Relaxed structures from a DFT study of the gas-phase protolysis Co(CH2CHCH2)(CO)3 + HCOOH → Co(HCOO)(CO)3 + CH3CHCH2

They can include metastable forms and fragments. Learned potentials proposed many of the starting structures.

A free molecule (4 C, 1 Co, 1 H and 5 O atoms, triplet), relaxed in ωB97X-D3(BJ):
11
pbc="F F F"
Co 0.015 0.258 -0.165
C -0.71 2.044 -0.492
O -1.152 3.072 -0.655
C 1.906 0.631 -0.051
O 3.017 0.803 0.068
C -0.067 -0.515 -1.932
O -0.137 -1.026 -2.938
O -1.252 -0.194 1.406
C -0.722 -1.339 1.559
H -1.117 -1.996 2.363
O 0.219 -1.738 0.838

The products' complex (7 C, 1 Co, 7 H and 5 O atoms, singlet), relaxed in ωB97X-D3(BJ):
20
pbc="F F F"
Co 0.854 0.112 -0.188
C -0.756 -0.135 -1.506
H -0.886 0.693 -2.211
H -0.548 -1.114 -1.942
C -1.254 -0.03 -0.211
H -1.395 -0.953 0.359
C -2.042 1.156 0.291
H -3.12 0.927 0.243
H -1.871 2.057 -0.317
C 1.082 0.372 1.659
O 1.219 0.803 2.7
C 2.363 -0.118 -1.239
O 3.279 -0.341 -1.87
C 0.838 1.881 -0.454
O 0.829 3.001 -0.645
O 0.681 -1.924 2.141
C 0.803 -2.428 1.031
H 0.836 -3.535 0.918
O 0.896 -1.814 -0.099
H -1.808 1.39 1.341
